Relaxed surfaces of V2Cu3Sb4 (P63/mmc)

Miller indices refer to the conventional cell with roughly a = 8.6 Å, c = 5.3 Å. A slab's termination, or an adsorbate's site, needn't be the most stable one. Unless it was free, the lattice is the bulk crystal's, which may come from another functional.

A (11-20) slab (12 Cu, 16 Sb and 8 V atoms, net moment 8.2 μB), relaxed in RPBE with the first 20 atoms held:
36
Lattice="5.3561 0 0 0 14.99 0 0 0 23.2145" pbc="T T F"
Sb 4.017 6.856 5.741
Sb 1.34 8.466 5.853
Sb 1.338 12.883 7.479
Cu 4.018 5.039 7.643
Sb 4.017 2.302 7.807
Cu 1.34 10.227 7.897
V 0.001 7.531 8.126
V 2.678 7.531 8.126
V 1.339 2.52 8.249
Sb 1.339 5.157 8.217
Sb 4.018 9.905 8.234
V 4.016 12.534 8.195
Cu 2.684 0.024 8.296
Cu 5.35 0.024 8.297
Sb 4.016 6.326 10.218
Sb 1.34 8.664 10.218
Cu 0 3.748 10.357
Cu 2.678 3.748 10.357
Cu 0 11.243 10.357
Cu 2.678 11.243 10.357
Sb 1.339 1.127 10.496
Sb 4.017 13.866 10.496
Cu 2.684 7.52 12.418
Cu 5.35 7.52 12.416
Sb 4.018 2.412 12.485
V 4.016 5.041 12.52
V 1.339 10.016 12.465
Sb 1.339 12.653 12.502
V 0.001 0.038 12.603
V 2.678 0.038 12.602
Cu 1.34 2.733 12.789
Sb 4.017 9.8 12.903
Cu 4.018 12.54 13.065
Sb 1.338 5.389 13.237
Sb 1.339 0.985 14.862
Sb 4.017 14.354 14.978

A (11-20) slab with H2O added as an adsorbate (24 Cu, 2 H, 1 O, 32 Sb and 16 V atoms, net moment 15.9 μB), relaxed in RPBE with the first 40 atoms held:
75
Lattice="10.7121 0 0 0 14.99 0 0 0 23.2145" pbc="T T F"
Sb 4.017 6.856 5.741
Sb 9.373 6.856 5.741
Sb 1.34 8.466 5.853
Sb 6.696 8.466 5.853
Sb 1.338 12.883 7.479
Sb 6.694 12.883 7.479
Cu 4.018 5.039 7.643
Cu 9.374 5.039 7.643
Sb 4.017 2.302 7.807
Sb 9.373 2.302 7.807
Cu 1.34 10.227 7.897
Cu 6.696 10.227 7.897
V 0.001 7.531 8.126
V 2.678 7.531 8.126
V 5.357 7.531 8.126
V 8.034 7.531 8.126
V 1.339 2.52 8.249
V 6.695 2.52 8.249
Sb 1.339 5.157 8.217
Sb 6.695 5.157 8.217
Sb 4.018 9.905 8.234
Sb 9.374 9.905 8.234
V 4.016 12.534 8.195
V 9.372 12.534 8.195
Cu 2.684 0.024 8.296
Cu 5.35 0.024 8.297
Cu 8.04 0.024 8.296
Cu 10.706 0.024 8.297
Sb 4.016 6.326 10.218
Sb 9.372 6.326 10.218
Sb 1.34 8.664 10.218
Sb 6.696 8.664 10.218
Cu 0 3.748 10.357
Cu 2.678 3.748 10.357
Cu 5.356 3.748 10.357
Cu 8.034 3.748 10.357
Cu 0 11.243 10.357
Cu 2.678 11.243 10.357
Cu 5.356 11.243 10.357
Cu 8.034 11.243 10.357
Sb 1.341 1.145 10.535
Sb 6.705 1.143 10.533
Sb 4.02 13.869 10.478
Sb 9.377 13.875 10.477
V 9.364 4.977 12.433
Cu 2.655 7.483 12.369
Cu 5.369 7.486 12.372
Cu 8.035 7.478 12.424
Cu 10.701 7.48 12.427
Sb 1.351 12.583 12.449
Sb 6.701 12.583 12.449
Sb 4.024 2.334 12.512
Sb 9.381 2.335 12.544
V 1.343 9.953 12.525
V 6.675 9.953 12.526
V 4.018 4.995 12.569
V 2.699 14.945 12.612
V 5.349 14.946 12.612
V 8.052 14.949 12.613
V 10.707 14.95 12.616
Sb 1.288 5.144 12.712
Sb 6.734 5.148 12.723
Cu 4.029 12.217 12.776
Cu 9.386 12.275 12.787
Cu 1.354 2.4 13.144
Cu 6.7 2.401 13.128
Sb 9.367 9.627 13.218
Sb 4.01 9.576 13.296
O 4.024 5.262 14.839
Sb 4.023 13.947 14.859
Sb 9.377 13.965 14.875
Sb 1.353 0.568 15.015
Sb 6.696 0.573 15.01
H 4.349 6.163 15.021
H 3.1 5.256 15.152

A (11-20) slab with NH3 added as an adsorbate (24 Cu, 3 H, 1 N, 32 Sb and 16 V atoms, net moment 15.9 μB), relaxed in RPBE with the first 40 atoms held:
76
Lattice="10.7121 0 0 0 14.99 0 0 0 23.2145" pbc="T T F"
Sb 4.017 6.856 5.741
Sb 9.373 6.856 5.741
Sb 1.34 8.466 5.853
Sb 6.696 8.466 5.853
Sb 1.338 12.883 7.479
Sb 6.694 12.883 7.479
Cu 4.018 5.039 7.643
Cu 9.374 5.039 7.643
Sb 4.017 2.302 7.807
Sb 9.373 2.302 7.807
Cu 1.34 10.227 7.897
Cu 6.696 10.227 7.897
V 0.001 7.531 8.126
V 2.678 7.531 8.126
V 5.357 7.531 8.126
V 8.034 7.531 8.126
V 1.339 2.52 8.249
V 6.695 2.52 8.249
Sb 1.339 5.157 8.217
Sb 6.695 5.157 8.217
Sb 4.018 9.905 8.234
Sb 9.374 9.905 8.234
V 4.016 12.534 8.195
V 9.372 12.534 8.195
Cu 2.684 0.024 8.296
Cu 5.35 0.024 8.297
Cu 8.04 0.024 8.296
Cu 10.706 0.024 8.297
Sb 4.016 6.326 10.218
Sb 9.372 6.326 10.218
Sb 1.34 8.664 10.218
Sb 6.696 8.664 10.218
Cu 0 3.748 10.357
Cu 2.678 3.748 10.357
Cu 5.356 3.748 10.357
Cu 8.034 3.748 10.357
Cu 0 11.243 10.357
Cu 2.678 11.243 10.357
Cu 5.356 11.243 10.357
Cu 8.034 11.243 10.357
Sb 1.332 1.143 10.534
Sb 6.701 1.143 10.534
Sb 4.016 13.868 10.476
Sb 9.373 13.873 10.48
V 9.373 4.979 12.43
Cu 2.661 7.484 12.37
Cu 5.374 7.484 12.369
Cu 8.041 7.482 12.429
Cu 10.706 7.482 12.428
Sb 4.016 2.328 12.49
Sb 9.373 2.338 12.54
V 1.352 9.954 12.523
V 6.684 9.955 12.523
Sb 1.338 12.585 12.452
Sb 6.693 12.586 12.452
V 4.017 4.985 12.599
V 2.691 14.943 12.61
V 5.34 14.944 12.61
V 8.046 14.953 12.617
V 10.7 14.953 12.617
Sb 1.291 5.148 12.703
Sb 6.743 5.149 12.704
Cu 4.015 12.239 12.782
Cu 9.371 12.306 12.818
Cu 1.345 2.409 13.13
Cu 6.688 2.411 13.128
Sb 9.374 9.645 13.182
Sb 4.018 9.59 13.266
N 4.015 5.159 14.85
Sb 4.016 13.962 14.867
Sb 9.372 13.999 14.892
Sb 1.352 0.592 15.013
Sb 6.681 0.592 15.01
H 3.992 6.141 15.138
H 3.201 4.703 15.269
H 4.849 4.742 15.27

A (11-20) slab (24 Cu, 32 Sb and 16 V atoms, net moment 16.1 μB), relaxed in RPBE with the first 40 atoms held:
72
Lattice="10.7121 0 0 0 14.99 0 0 0 23.2145" pbc="T T F"
Sb 4.017 6.856 5.741
Sb 9.373 6.856 5.741
Sb 1.34 8.466 5.853
Sb 6.696 8.466 5.853
Sb 1.338 12.883 7.479
Sb 6.694 12.883 7.479
Cu 4.018 5.039 7.643
Cu 9.374 5.039 7.643
Sb 4.017 2.302 7.807
Sb 9.373 2.302 7.807
Cu 1.34 10.227 7.897
Cu 6.696 10.227 7.897
V 0.001 7.531 8.126
V 2.678 7.531 8.126
V 5.357 7.531 8.126
V 8.034 7.531 8.126
V 1.339 2.52 8.249
V 6.695 2.52 8.249
Sb 1.339 5.157 8.217
Sb 6.695 5.157 8.217
Sb 4.018 9.905 8.234
Sb 9.374 9.905 8.234
V 4.016 12.534 8.195
V 9.372 12.534 8.195
Cu 2.684 0.024 8.296
Cu 5.35 0.024 8.297
Cu 8.04 0.024 8.296
Cu 10.706 0.024 8.297
Sb 4.016 6.326 10.218
Sb 9.372 6.326 10.218
Sb 1.34 8.664 10.218
Sb 6.696 8.664 10.218
Cu 0 3.748 10.357
Cu 2.678 3.748 10.357
Cu 5.356 3.748 10.357
Cu 8.034 3.748 10.357
Cu 0 11.243 10.357
Cu 2.678 11.243 10.357
Cu 5.356 11.243 10.357
Cu 8.034 11.243 10.357
Sb 1.338 1.133 10.501
Sb 6.694 1.132 10.501
Sb 4.016 13.862 10.502
Sb 9.372 13.862 10.502
Cu 2.684 7.523 12.424
Cu 5.352 7.523 12.423
Cu 8.041 7.521 12.421
Cu 10.707 7.521 12.42
Sb 4.016 2.412 12.475
Sb 9.372 2.411 12.474
V 4.018 5.045 12.524
V 9.374 5.043 12.523
V 1.34 10.017 12.464
V 6.697 10.017 12.464
Sb 1.338 12.657 12.501
Sb 6.693 12.657 12.501
V -0.001 0.04 12.608
V 2.676 0.041 12.608
V 5.355 0.041 12.607
V 8.033 0.04 12.608
Cu 1.337 2.735 12.798
Cu 6.694 2.735 12.797
Sb 4.018 9.812 12.885
Sb 9.374 9.809 12.888
Cu 9.371 12.55 13.086
Cu 4.015 12.554 13.09
Sb 1.34 5.391 13.244
Sb 6.696 5.392 13.245
Sb 1.338 0.993 14.867
Sb 6.694 0.994 14.866
Sb 4.016 14.373 14.992
Sb 9.372 14.367 14.99
